Relaxed structures from a DFT study of interstitial F in amorphous In-Ga-Zn oxide (In:Ga:Zn = 5:1:6)

They can include metastable forms and reference structures, such as a clean host or a free molecule. Learned potentials proposed many of the starting structures, and made any amorphous part.

A periodic cell (FGa6In30O90Zn36, charge -1), relaxed in r2SCAN:
163
Lattice="12.7773 0 0 0 12.7773 0 0 0 12.7773" pbc="T T T"
In 1.991 4.618 0.079
Zn 5.123 8.694 0.117
O 12.587 4.015 0.184
O 7.627 0.077 0.312
Zn 4.254 12.025 0.383
In 1.111 8.532 0.544
In 8.399 5.242 0.641
Zn 9.121 11.615 0.642
O 4.316 4.104 0.85
O 9.353 9.77 0.786
O 8.009 7.212 0.948
Zn 5.104 2.353 1.109
O 10.114 1.894 1.423
O 10.507 5.495 1.372
O 2.588 12.559 1.386
Zn 11.772 12.707 1.497
O 6.911 2.275 1.585
O 12.578 10.834 1.679
In 11.44 3.366 1.841
In 11.089 9.352 1.825
In 2.032 1.874 1.863
O 5.561 8.791 1.988
Zn 6.901 0.404 2.127
O 5.39 11.979 2.06
O 0.003 1.599 2.228
O 2.018 4.199 2.18
O 10.071 12.128 2.307
In 6.495 6.945 2.412
O 1.944 8.902 2.389
Ga 3.797 4.76 2.538
O 7.462 5.004 2.51
O 4.486 6.413 2.537
O 12.289 7.576 2.722
Zn 3.737 8.257 2.728
O 3.919 1.875 2.783
Ga 11.183 6.139 3.034
Zn 1.157 10.678 3.03
Zn 5.96 10.346 3.078
Zn 7.449 3.131 3.158
Zn 9.687 1.162 3.255
In 3.697 12.36 3.34
O 11.991 4.522 3.449
O 10.227 9.496 3.74
O 7.944 0.303 3.786
O 4.094 10.304 3.814
Zn 9.057 11.268 3.797
O 9.292 3.296 3.891
Zn 1.065 4.266 3.937
Zn 0.141 1.04 4.147
O 1.595 12.374 4.084
O 7.475 10.113 4.231
O 3.854 4.265 4.3
Zn 8.467 5.279 4.268
O 9.933 6.561 4.287
O 7.241 7.092 4.328
Zn 8.743 8.342 4.296
In 0.907 7.793 4.425
O 1.386 2.476 4.613
Ga 4.432 2.474 4.604
O 3.106 7.596 4.611
O 6.298 2.814 4.732
O 11.097 1.071 4.768
O 0.617 9.918 4.793
O 4.821 0.548 4.881
O 1.305 5.739 5.195
In 11.328 9.769 5.536
In 6.959 0.91 5.581
In 3.782 9.288 5.602
In 10.342 2.985 5.663
In 3.407 5.765 5.781
O 9.586 11.136 5.819
O 12.088 7.867 5.919
Zn 10.691 6.538 6.14
In 1.281 11.56 6.106
Ga 1.985 2.291 6.33
O 8.154 5.035 6.251
O 8.796 1.478 6.412
O 3.79 2.548 6.402
Zn 6.581 3.867 6.388
In 6.919 7.007 6.415
O 8.593 8.371 6.409
In 7.608 10.284 6.383
O 11.225 4.674 6.488
O 5.455 5.525 6.526
O 3.208 11.021 6.478
Zn 4.378 12.495 6.546
O 5.54 8.701 6.697
In 10.442 0.028 6.754
Zn 0.291 5.198 6.771
O 6.442 11.973 6.804
O 12.092 11.277 6.919
O 1.482 0.676 7.052
O 2.557 8.218 7.21
O 10.996 1.959 7.425
O 1.101 3.482 7.427
O 6.504 2.234 7.525
O 3.199 5.309 7.821
Zn 8.883 5.265 8.069
O 10.208 6.727 8.074
Zn 4.663 2.205 8.246
O 4.316 0.251 8.409
In 4.277 8.465 8.437
In 8.386 1.808 8.534
Zn 4.997 5.41 8.46
O 0.661 6.112 8.505
Ga 1.31 7.864 8.547
O 7.963 10.111 8.493
In 12.424 2.567 8.604
O 7.474 6.706 8.655
In 8.915 8.256 8.656
Zn 12.598 10.473 8.71
Zn 5.79 11.775 8.673
O 9.588 0.066 8.823
O 1.627 11.028 8.89
In 2.221 0.273 9.039
O 8.855 3.761 9.242
O 12.458 8.531 9.237
In 2.11 4.333 9.263
Zn 11.711 6.57 9.28
O 4.688 10.255 9.355
O 3.072 2.36 9.503
F 5.661 3.891 9.489
O 4.887 6.914 9.652
O 0.294 0.972 9.78
O 2.527 8.337 9.906
O 11.237 10.854 10.016
In 8.977 11.149 9.999
O 0.27 3.773 10.156
O 6.828 11.856 10.398
Zn 6.649 6.927 10.481
In 11.38 0.048 10.607
O 9.409 8.963 10.623
In 2.827 10.41 10.578
O 7.546 1.806 10.707
Zn 7.369 3.808 10.709
Zn 10.288 4.017 10.67
O 10.863 5.833 10.838
Zn 3.236 6.918 10.937
Zn 5.945 10.17 10.856
O 10.832 2.149 11.018
Zn 11.39 9.144 10.992
O 3.015 4.992 11.07
O 2.662 12.531 11.129
Zn 3.385 1.62 11.299
O 6.68 8.575 11.542
Ga 6.596 0.478 11.594
In 0.139 2.301 11.698
O 6.754 5.367 11.706
O 9.641 12.379 11.662
O 8.939 3.772 12.144
O 1.396 10.11 12.066
O 4.439 10.4 12.15
O 4.976 1.035 12.317
In 9.118 1.672 12.387
Zn 4.974 5.447 12.41
Zn 8.443 8.571 12.404
O 12.525 0.304 12.464
O 2.098 2.441 12.573
In 11.858 6.107 12.606
O 4.082 7.135 12.62
O 1.123 6.533 12.726
O 11.789 8.32 12.723
Zn 1.335 11.945 12.685

A periodic cell (FGa6In30O90Zn36, charge -1), relaxed in HSE06:
163
Lattice="12.7773 0 0 0 12.7773 0 0 0 12.7773" pbc="T T T"
O 1.117 6.535 0.019
O 12.599 4.013 0.144
In 1.987 4.619 0.079
Zn 5.139 8.695 0.129
O 7.65 0.11 0.317
Zn 4.275 12.024 0.389
In 8.427 5.252 0.643
In 1.101 8.541 0.551
Zn 9.134 11.621 0.639
O 4.301 4.1 0.849
O 9.365 9.773 0.794
O 7.993 7.207 0.941
Zn 5.085 2.342 1.102
O 10.527 5.52 1.346
O 10.069 1.979 1.45
O 2.603 12.563 1.392
Zn 11.812 12.668 1.515
O 6.87 2.271 1.622
O 12.573 10.802 1.708
In 2.03 1.864 1.844
In 11.479 3.37 1.795
In 11.086 9.338 1.833
O 5.547 8.769 2.011
Zn 6.903 0.405 2.141
O 5.394 11.973 2.07
O 0.009 1.599 2.214
O 2.014 4.184 2.169
O 10.08 12.163 2.293
In 6.507 6.94 2.426
O 1.953 8.888 2.378
Ga 3.785 4.74 2.544
O 7.477 5.015 2.494
O 4.503 6.38 2.533
O 12.278 7.586 2.739
Zn 3.729 8.212 2.737
O 3.894 1.874 2.787
Ga 11.181 6.139 3.02
Zn 1.176 10.652 3.038
Zn 5.941 10.329 3.098
Zn 7.44 3.152 3.162
Zn 9.688 1.188 3.251
In 3.702 12.36 3.339
O 11.991 4.521 3.401
O 10.234 9.516 3.743
O 7.956 0.316 3.799
O 4.085 10.319 3.844
Zn 9.07 11.284 3.79
Zn 1.056 4.265 3.93
O 9.246 3.334 3.96
Zn 0.131 1.059 4.136
O 1.589 12.376 4.082
O 7.484 10.13 4.235
O 3.835 4.257 4.306
Zn 8.479 5.285 4.288
O 9.932 6.577 4.264
O 7.239 7.099 4.331
Zn 8.741 8.356 4.309
In 0.887 7.785 4.44
O 1.37 2.478 4.618
Ga 4.43 2.464 4.599
O 3.082 7.594 4.625
O 6.284 2.817 4.74
O 11.087 1.09 4.76
O 0.633 9.909 4.802
O 4.833 0.542 4.864
O 1.293 5.739 5.191
In 11.348 9.787 5.519
In 6.968 0.93 5.582
In 3.749 9.287 5.612
In 10.342 2.977 5.673
In 3.389 5.759 5.78
O 9.609 11.145 5.818
O 12.066 7.885 5.905
Zn 10.672 6.55 6.131
In 1.272 11.583 6.086
Ga 1.987 2.282 6.319
O 8.115 5.085 6.274
O 8.792 1.491 6.427
O 3.784 2.509 6.387
Zn 6.568 3.885 6.382
O 11.21 4.684 6.441
In 6.89 7.023 6.409
O 8.553 8.387 6.413
In 7.643 10.317 6.372
O 5.428 5.545 6.522
O 3.179 11.028 6.47
Zn 4.4 12.464 6.523
O 5.491 8.685 6.696
In 10.424 0.036 6.759
Zn 0.273 5.183 6.771
O 6.455 11.979 6.792
O 12.102 11.283 6.905
O 1.447 0.689 7.079
O 2.552 8.222 7.236
O 11.02 1.942 7.405
O 1.094 3.471 7.401
O 6.504 2.245 7.528
O 3.177 5.259 7.802
Zn 8.858 5.29 8.085
O 10.188 6.754 8.069
Zn 4.652 2.187 8.23
O 4.321 0.234 8.389
In 4.27 8.469 8.442
In 8.373 1.822 8.537
In 12.51 2.426 8.548
Zn 4.964 5.4 8.452
O 0.656 6.113 8.5
O 7.986 10.138 8.475
Ga 1.316 7.856 8.573
O 7.466 6.737 8.665
In 8.891 8.272 8.65
Zn 12.608 10.482 8.706
Zn 5.799 11.766 8.673
O 9.554 0.081 8.801
O 1.642 11.012 8.922
In 2.253 0.235 9.039
O 8.87 3.762 9.238
In 2.066 4.32 9.245
O 12.468 8.537 9.241
Zn 11.699 6.58 9.256
O 4.691 10.245 9.361
O 3.055 2.34 9.489
F 5.668 3.904 9.492
O 4.879 6.91 9.631
O 0.311 0.904 9.808
O 2.534 8.324 9.927
O 11.239 10.874 10.006
In 8.989 11.171 9.977
O 0.23 3.695 10.087
O 6.835 11.862 10.404
Zn 6.63 6.932 10.487
O 9.403 8.982 10.604
In 2.836 10.387 10.592
In 11.4 0.028 10.672
O 7.562 1.813 10.716
Zn 7.391 3.818 10.713
Zn 10.319 3.995 10.662
O 10.906 5.818 10.833
Zn 3.27 6.884 10.931
Zn 5.943 10.182 10.865
O 2.906 4.991 11.041
Zn 11.378 9.146 10.976
O 10.842 2.118 11.068
O 2.693 12.516 11.123
Zn 3.388 1.614 11.29
O 6.684 8.587 11.542
Ga 6.619 0.487 11.597
In 0.154 2.296 11.672
O 6.774 5.374 11.715
O 9.635 12.373 11.654
O 8.951 3.784 12.143
O 1.421 10.109 12.087
O 4.444 10.395 12.158
O 4.99 1.03 12.306
In 9.133 1.685 12.398
Zn 8.443 8.582 12.41
O 12.552 0.301 12.483
Zn 5.045 5.469 12.511
O 2.095 2.435 12.568
In 11.872 6.124 12.594
O 4.115 7.124 12.61
O 11.795 8.329 12.719
Zn 1.377 11.957 12.663

A periodic cell (Ga6In30O90Zn36), relaxed in r2SCAN:
162
Lattice="12.7773 0 0 0 12.7773 0 0 0 12.7773" pbc="T T T"
O 1.117 6.546 0.007
O 12.543 4.019 0.108
In 1.984 4.624 0.082
Zn 5.15 8.643 0.087
O 7.644 0.204 0.29
Zn 4.229 12.028 0.327
In 8.39 5.17 0.633
In 1.064 8.545 0.604
Zn 9.05 11.609 0.641
O 7.773 7.088 0.757
O 9.223 9.739 0.824
O 4.298 4.11 0.856
Zn 5.056 2.34 1.108
O 10.171 1.841 1.398
O 10.479 5.57 1.361
O 2.576 12.564 1.381
Zn 11.711 0.01 1.49
O 12.561 10.896 1.645
O 6.806 2.3 1.754
In 11.404 3.41 1.785
In 11.041 9.438 1.799
In 1.982 1.873 1.886
O 5.532 8.781 1.974
O 5.389 11.966 1.999
Zn 6.87 0.413 2.114
O 1.998 4.191 2.179
O 12.732 1.633 2.262
O 10.046 12.106 2.287
In 6.423 6.913 2.395
O 1.923 8.957 2.425
O 7.46 5.004 2.531
Ga 3.769 4.746 2.559
O 4.414 6.418 2.617
O 12.278 7.647 2.693
O 3.882 1.86 2.791
Zn 3.727 8.316 2.778
Ga 11.184 6.201 3.005
Zn 5.954 10.343 3.046
Zn 1.112 10.752 3.028
Zn 9.691 1.206 3.242
Zn 7.378 3.174 3.293
In 3.699 12.359 3.306
O 11.968 4.569 3.385
O 10.221 9.531 3.734
O 7.982 0.305 3.752
O 4.101 10.328 3.826
Zn 9.047 11.271 3.785
O 9.253 3.208 3.902
Zn 1.019 4.3 3.917
O 1.564 12.45 4.082
Zn 0.051 1.103 4.17
O 7.447 10.156 4.237
O 3.861 4.224 4.326
Zn 8.439 5.365 4.254
O 9.926 6.607 4.257
O 7.238 7.142 4.284
Zn 8.723 8.398 4.27
In 0.907 7.864 4.378
Ga 4.455 2.441 4.593
O 1.347 2.503 4.578
O 3.083 7.705 4.646
O 4.933 0.519 4.786
O 0.591 9.99 4.791
O 11.017 1.098 4.881
O 6.299 2.811 4.966
O 1.291 5.787 5.148
In 7.023 0.824 5.5
In 11.314 9.789 5.531
In 3.382 5.839 5.743
In 3.771 9.396 5.659
In 10.136 3.047 5.765
O 9.543 11.171 5.811
O 12.102 7.898 5.885
Zn 10.69 6.592 6.096
In 1.24 11.641 6.085
O 8.175 5.016 6.21
Ga 1.957 2.306 6.277
O 3.774 2.288 6.377
O 5.407 5.711 6.422
In 6.912 7.096 6.382
O 8.605 8.409 6.378
In 7.552 10.298 6.398
Zn 6.531 3.999 6.503
O 11.165 4.706 6.453
O 3.188 11.188 6.455
Zn 4.377 12.667 6.529
In 10.447 0.005 6.744
O 8.524 1.653 6.704
Zn 0.24 5.217 6.703
O 5.591 8.85 6.699
O 6.441 12.043 6.829
O 12.079 11.286 6.932
O 1.304 0.771 7.128
O 2.662 8.219 7.247
O 1.044 3.508 7.324
O 10.854 1.986 7.536
O 3.219 5.059 7.712
Zn 8.943 5.32 8
O 10.252 6.789 8.038
Zn 4.465 2.371 8.314
O 4.377 0.39 8.426
O 5.986 3.585 8.443
Zn 4.991 5.302 8.384
O 0.717 6.131 8.449
In 12.584 2.321 8.461
In 4.379 8.477 8.467
O 7.961 10.114 8.497
O 7.492 6.725 8.585
Ga 1.386 7.885 8.562
In 8.923 8.268 8.64
Zn 12.619 10.466 8.711
Zn 5.791 11.834 8.688
In 9.021 1.822 8.838
O 9.775 12.672 8.827
O 1.66 11.004 8.898
In 2.272 0.224 9.061
O 8.935 3.866 9.236
In 1.977 4.395 9.22
Zn 11.758 6.596 9.232
O 12.531 8.525 9.225
O 4.684 10.308 9.343
O 2.909 2.363 9.543
O 4.879 6.805 9.559
O 0.326 0.871 9.828
O 2.599 8.318 9.936
O 0.128 3.697 10.013
In 8.995 11.075 10.035
O 11.285 10.772 10.06
Zn 7.137 3.753 10.183
Zn 6.642 6.869 10.418
O 6.845 11.87 10.407
O 7.597 1.835 10.624
O 9.411 8.93 10.628
In 2.825 10.374 10.616
Zn 10.342 4.088 10.679
In 11.421 12.723 10.663
O 10.707 2.063 10.807
O 10.921 5.91 10.808
Zn 3.297 6.865 10.932
Zn 5.943 10.194 10.852
O 2.916 4.969 11.019
Zn 11.413 9.082 10.992
O 2.699 12.5 11.166
Zn 3.323 1.62 11.335
O 6.694 5.149 11.42
O 6.655 8.545 11.433
Ga 6.612 0.532 11.549
In 0.109 2.318 11.614
O 9.636 12.323 11.669
O 1.379 10.098 12.09
O 9.167 3.77 12.241
O 4.443 10.359 12.154
O 4.988 1.081 12.275
In 9.149 1.69 12.354
Zn 5.065 5.346 12.378
Zn 8.394 8.533 12.372
O 12.518 0.359 12.478
O 2.044 2.445 12.587
In 11.849 6.141 12.608
O 4.2 7.027 12.589
O 11.758 8.345 12.75
Zn 1.29 11.921 12.732
